Relaxed structures: Pm-3m CsPbCl3(110) on Pnma CsPbBr3(010)

3 cells of CsPbCl3(110) on 2 of CsPbBr3(010), with [1-10] along [001]; the film is strained by −0.1% and −0.2% in the plane and +0.3% along its normal. The learned potential PET-MAD placed the film on the substrate, for up to three pairs of terminations. DFT then relaxed up to 6 Å on each side of the interface, with the rest of the substrate held and the rest of the film rigid, and the same atoms of each slab alone.

The interface (48 Br, 45 Cl, 31 Cs and 31 Pb atoms), relaxed in r2SCAN+rVV10:
155
Lattice="7.9385 0 0 0 16.858 0 0 0 56" pbc="T T F"
Br 0.334 0.029 7.275
Br 3.622 4.257 7.28
Br 0.334 8.458 7.275
Br 3.622 12.686 7.28
Cs 7.91 3.66 7.562
Cs 4.011 7.874 7.563
Cs 7.91 12.089 7.562
Cs 4.011 16.303 7.563
Br 5.485 1.664 9.882
Br 6.424 5.88 9.884
Br 5.485 10.093 9.882
Br 6.424 14.309 9.884
Pb 3.96 4.213 10.203
Pb 0.011 8.424 10.199
Pb 3.96 12.642 10.203
Pb 0.011 16.853 10.199
Br 1.503 2.573 10.672
Br 2.468 6.785 10.672
Br 1.503 11.002 10.672
Br 2.468 15.214 10.672
Cs 3.791 0.582 13.234
Br 4.482 4.184 13.234
Cs 0.179 4.796 13.234
Br 7.426 8.398 13.234
Cs 3.791 9.011 13.234
Br 4.482 12.613 13.234
Cs 0.179 13.225 13.234
Br 7.426 16.827 13.234
Br 1.507 2.561 15.765
Br 2.463 6.776 15.765
Br 1.507 10.99 15.765
Br 2.463 15.204 15.765
Pb 0 0 16.173
Pb 3.969 4.215 16.173
Pb 0 8.429 16.173
Pb 3.969 12.643 16.173
Br 5.476 1.653 16.581
Br 6.432 5.868 16.581
Br 5.476 10.083 16.581
Br 6.432 14.297 16.581
Br 0.513 0.031 19.112
Cs 7.76 3.633 19.112
Br 3.457 4.245 19.112
Cs 4.148 7.847 19.112
Br 0.513 8.46 19.112
Cs 7.76 12.062 19.112
Br 3.457 12.674 19.112
Cs 4.148 16.276 19.112
Br 5.476 1.653 21.643
Br 6.432 5.868 21.643
Br 5.476 10.083 21.643
Br 6.432 14.297 21.643
Pb 0 0 22.052
Pb 3.969 4.215 22.052
Pb 0 8.429 22.052
Pb 3.969 12.643 22.052
Br 1.507 2.561 22.46
Br 2.463 6.776 22.46
Br 1.507 10.99 22.46
Br 2.463 15.204 22.46
Cs 0.034 13.222 24.836
Cs 3.769 0.689 24.859
Cs 0.189 4.812 24.911
Cs 3.825 8.97 24.928
Br 4.593 4.189 24.988
Br 7.352 8.354 25.04
Br 7.248 16.768 25.006
Br 4.511 12.531 25.088
Br 2.283 15.131 26.917
Br 1.559 10.949 27.062
Br 1.441 2.444 27.183
Br 2.462 6.591 27.247
Pb 0.308 8.515 27.905
Pb 7.794 0.106 27.967
Pb 3.925 4.054 27.995
Pb 3.704 12.975 27.974
Br 5.169 1.324 28.361
Br 6.387 14.246 28.616
Br 6.375 5.419 29.126
Br 5.833 9.844 29.192
Cl 2.08 9.078 30.141
Cl 2.507 14.096 30.363
Cl 2.668 3.704 30.49
Cl 0.166 0.524 30.892
Pb 7.87 3.638 31.404
Pb 7.832 14.498 31.46
Pb 7.691 9.033 31.612
Cs 3.665 0.562 31.78
Cs 3.904 6.523 31.812
Cs 3.859 11.547 32.058
Cl 7.616 11.781 32.103
Cl 0.353 6.192 32.246
Cl 5.619 3.424 33.312
Cl 5.543 14.741 33.305
Cl 5.721 8.912 33.665
Cl 1.371 3.023 33.761
Cl 1.52 9.214 33.771
Cl 1.353 14.803 33.829
Cl 3.677 0.58 35.571
Cs 7.646 0.58 35.571
Pb 3.677 3.389 35.571
Cl 3.677 6.199 35.571
Cs 7.646 6.199 35.571
Pb 3.677 9.009 35.571
Cl 3.677 11.818 35.571
Cs 7.646 11.818 35.571
Pb 3.677 14.628 35.571
Cl 1.692 3.389 37.566
Cl 5.661 3.389 37.566
Cl 1.692 9.009 37.566
Cl 5.661 9.009 37.566
Cl 1.692 14.628 37.566
Cl 5.661 14.628 37.566
Cs 3.677 0.58 39.56
Cl 7.646 0.58 39.56
Pb 7.646 3.389 39.56
Cs 3.677 6.199 39.56
Cl 7.646 6.199 39.56
Pb 7.646 9.009 39.56
Cs 3.677 11.818 39.56
Cl 7.646 11.818 39.56
Pb 7.646 14.628 39.56
Cl 1.692 3.389 41.555
Cl 5.661 3.389 41.555
Cl 1.692 9.009 41.555
Cl 5.661 9.009 41.555
Cl 1.692 14.628 41.555
Cl 5.661 14.628 41.555
Cl 3.677 0.58 43.55
Cs 7.646 0.58 43.55
Pb 3.677 3.389 43.55
Cl 3.677 6.199 43.55
Cs 7.646 6.199 43.55
Pb 3.677 9.009 43.55
Cl 3.677 11.818 43.55
Cs 7.646 11.818 43.55
Pb 3.677 14.628 43.55
Cl 1.272 3.385 45.232
Cl 1.272 9.005 45.232
Cl 1.272 14.624 45.232
Cl 5.519 3.388 45.711
Cl 5.519 9.008 45.711
Cl 5.519 14.627 45.711
Cs 3.711 0.58 47.105
Cs 3.711 6.199 47.105
Cs 3.711 11.819 47.105
Cl 7.832 0.577 47.184
Cl 7.832 6.197 47.184
Cl 7.832 11.816 47.184
Pb 0.039 3.387 47.626
Pb 0.039 9.007 47.626
Pb 0.039 14.626 47.626
Cl 2.467 3.389 48.725
Cl 2.467 9.008 48.725
Cl 2.467 14.627 48.725

The strained slab of Pm-3m CsPbCl3(110) alone (45 Cl, 15 Cs and 15 Pb atoms), relaxed in r2SCAN+rVV10:
75
Lattice="7.9385 0 0 0 16.858 0 0 0 32" pbc="T T F"
Cl 2.464 3.392 6.836
Cl 2.464 9.01 6.848
Cl 2.461 14.621 6.839
Pb 0.037 3.388 7.941
Pb 0.031 9.003 7.946
Pb 0.032 14.625 7.942
Cl 7.852 0.576 8.386
Cl 7.824 6.198 8.38
Cl 7.81 11.817 8.376
Cs 3.677 0.578 8.459
Cs 3.696 6.198 8.457
Cs 3.703 11.82 8.457
Cl 5.521 3.381 9.853
Cl 5.519 9.005 9.857
Cl 5.522 14.637 9.855
Cl 1.276 3.391 10.329
Cl 1.274 9.008 10.332
Cl 1.28 14.617 10.328
Cl 3.677 0.58 12.01
Cs 7.646 0.58 12.01
Pb 3.677 3.389 12.01
Cl 3.677 6.199 12.01
Cs 7.646 6.199 12.01
Pb 3.677 9.009 12.01
Cl 3.677 11.818 12.01
Cs 7.646 11.818 12.01
Pb 3.677 14.628 12.01
Cl 1.692 3.389 14.005
Cl 5.661 3.389 14.005
Cl 1.692 9.009 14.005
Cl 5.661 9.009 14.005
Cl 1.692 14.628 14.005
Cl 5.661 14.628 14.005
Cs 3.677 0.58 15.999
Cl 7.646 0.58 15.999
Pb 7.646 3.389 15.999
Cs 3.677 6.199 15.999
Cl 7.646 6.199 15.999
Pb 7.646 9.009 15.999
Cs 3.677 11.818 15.999
Cl 7.646 11.818 15.999
Pb 7.646 14.628 15.999
Cl 1.692 3.389 17.994
Cl 5.661 3.389 17.994
Cl 1.692 9.009 17.994
Cl 5.661 9.009 17.994
Cl 1.692 14.628 17.994
Cl 5.661 14.628 17.994
Cl 3.677 0.58 19.989
Cs 7.646 0.58 19.989
Pb 3.677 3.389 19.989
Cl 3.677 6.199 19.989
Cs 7.646 6.199 19.989
Pb 3.677 9.009 19.989
Cl 3.677 11.818 19.989
Cs 7.646 11.818 19.989
Pb 3.677 14.628 19.989
Cl 1.272 3.385 21.672
Cl 1.272 9.005 21.672
Cl 1.272 14.624 21.672
Cl 5.519 3.388 22.151
Cl 5.519 9.008 22.151
Cl 5.519 14.627 22.151
Cs 3.711 0.58 23.544
Cs 3.711 6.199 23.544
Cs 3.711 11.819 23.544
Cl 7.832 0.577 23.623
Cl 7.832 6.197 23.623
Cl 7.832 11.816 23.623
Pb 0.039 3.387 24.066
Pb 0.039 9.007 24.066
Pb 0.039 14.626 24.066
Cl 2.467 3.389 25.164
Cl 2.467 9.008 25.164
Cl 2.467 14.627 25.164

The interface (48 Br, 45 Cl, 31 Cs and 31 Pb atoms), relaxed in r2SCAN+rVV10:
155
Lattice="7.9385 0 0 0 16.858 0 0 0 56" pbc="T T F"
Br 1.505 2.503 7.405
Br 2.477 6.724 7.405
Br 1.505 10.932 7.405
Br 2.477 15.153 7.405
Pb 3.928 4.142 7.627
Pb 0.044 8.354 7.627
Pb 3.928 12.571 7.627
Pb 0.044 16.783 7.627
Br 5.606 1.722 8.186
Br 6.309 5.936 8.193
Br 5.606 10.151 8.186
Br 6.309 14.365 8.193
Br 0.515 0.004 10.453
Cs 7.768 3.653 10.504
Br 3.457 4.221 10.457
Cs 4.153 7.87 10.503
Br 0.515 8.433 10.453
Cs 7.768 12.082 10.504
Br 3.457 12.65 10.457
Cs 4.153 16.299 10.503
Br 5.476 1.653 13.05
Br 6.432 5.868 13.05
Br 5.476 10.083 13.05
Br 6.432 14.297 13.05
Pb 0 0 13.458
Pb 3.969 4.215 13.458
Pb 0 8.429 13.458
Pb 3.969 12.643 13.458
Br 1.507 2.561 13.867
Br 2.463 6.776 13.867
Br 1.507 10.99 13.867
Br 2.463 15.204 13.867
Cs 3.791 0.582 16.397
Br 4.482 4.184 16.397
Cs 0.179 4.796 16.397
Br 7.426 8.398 16.397
Cs 3.791 9.011 16.397
Br 4.482 12.613 16.397
Cs 0.179 13.225 16.397
Br 7.426 16.827 16.397
Br 1.507 2.561 18.928
Br 2.463 6.776 18.928
Br 1.507 10.99 18.928
Br 2.463 15.204 18.928
Pb 0 0 19.337
Pb 3.969 4.215 19.337
Pb 0 8.429 19.337
Pb 3.969 12.643 19.337
Br 5.476 1.653 19.745
Br 6.432 5.868 19.745
Br 5.476 10.083 19.745
Br 6.432 14.297 19.745
Br 0.513 0.031 22.276
Cs 7.76 3.633 22.276
Br 3.457 4.245 22.276
Cs 4.148 7.847 22.276
Br 0.513 8.46 22.276
Cs 7.76 12.062 22.276
Br 3.457 12.674 22.276
Cs 4.148 16.276 22.276
Br 5.593 1.766 24.625
Br 6.331 14.367 24.736
Br 6.46 5.87 24.75
Br 5.449 10.04 24.854
Pb 7.904 0.04 25.154
Br 1.707 2.389 25.334
Pb 4.041 4.265 25.292
Pb 4.005 12.626 25.305
Pb 7.869 8.401 25.365
Br 2.356 15.091 25.35
Br 2.398 6.713 25.629
Br 1.456 11.006 25.709
Cs 3.975 0.372 27.585
Cs 0.183 4.36 27.797
Cs 3.621 9.084 27.934
Cs 0.28 13.597 27.893
Br 7.482 0.326 28.156
Br 4.499 3.892 28.172
Br 4.688 12.967 28.202
Br 7.127 8.008 28.256
Cl 2.183 6.371 30.08
Cl 2 11.421 30.098
Cl 2.426 0.451 30.534
Pb 7.659 6.303 31.205
Pb 7.758 0.527 31.287
Cl 7.742 3.39 31.309
Pb 7.546 11.639 31.337
Cl 7.702 14.483 31.416
Cs 3.538 3.48 31.733
Cs 3.528 14.325 31.733
Cs 3.373 8.892 32.033
Cl 7.657 8.945 32.029
Cl 5.298 0.47 33.211
Cl 5.353 6.17 33.266
Cl 5.326 11.681 33.289
Cl 1.125 6.061 33.562
Cl 1.067 11.841 33.593
Cl 0.974 0.52 33.809
Pb 3.405 0.506 35.373
Cl 3.405 3.316 35.373
Cs 7.374 3.316 35.373
Pb 3.405 6.125 35.373
Cl 3.405 8.935 35.373
Cs 7.374 8.935 35.373
Pb 3.405 11.745 35.373
Cl 3.405 14.554 35.373
Cs 7.374 14.554 35.373
Cl 1.42 0.506 37.367
Cl 5.389 0.506 37.367
Cl 1.42 6.125 37.367
Cl 5.389 6.125 37.367
Cl 1.42 11.745 37.367
Cl 5.389 11.745 37.367
Pb 7.374 0.506 39.362
Cs 3.405 3.316 39.362
Cl 7.374 3.316 39.362
Pb 7.374 6.125 39.362
Cs 3.405 8.935 39.362
Cl 7.374 8.935 39.362
Pb 7.374 11.745 39.362
Cs 3.405 14.554 39.362
Cl 7.374 14.554 39.362
Cl 1.42 0.506 41.357
Cl 5.389 0.506 41.357
Cl 1.42 6.125 41.357
Cl 5.389 6.125 41.357
Cl 1.42 11.745 41.357
Cl 5.389 11.745 41.357
Pb 3.405 0.506 43.352
Cl 3.405 3.316 43.352
Cs 7.374 3.316 43.352
Pb 3.405 6.125 43.352
Cl 3.405 8.935 43.352
Cs 7.374 8.935 43.352
Pb 3.405 11.745 43.352
Cl 3.405 14.554 43.352
Cs 7.374 14.554 43.352
Cl 0.999 0.502 45.034
Cl 0.999 6.121 45.034
Cl 0.999 11.741 45.034
Cl 5.247 0.505 45.513
Cl 5.247 6.124 45.513
Cl 5.247 11.744 45.513
Cs 3.439 3.316 46.907
Cs 3.439 8.935 46.907
Cs 3.439 14.555 46.907
Cl 7.56 3.313 46.986
Cl 7.56 8.932 46.986
Cl 7.56 14.552 46.986
Pb 7.706 0.504 47.428
Pb 7.706 6.123 47.428
Pb 7.706 11.743 47.428
Cl 2.195 0.505 48.526
Cl 2.195 6.125 48.526
Cl 2.195 11.744 48.526
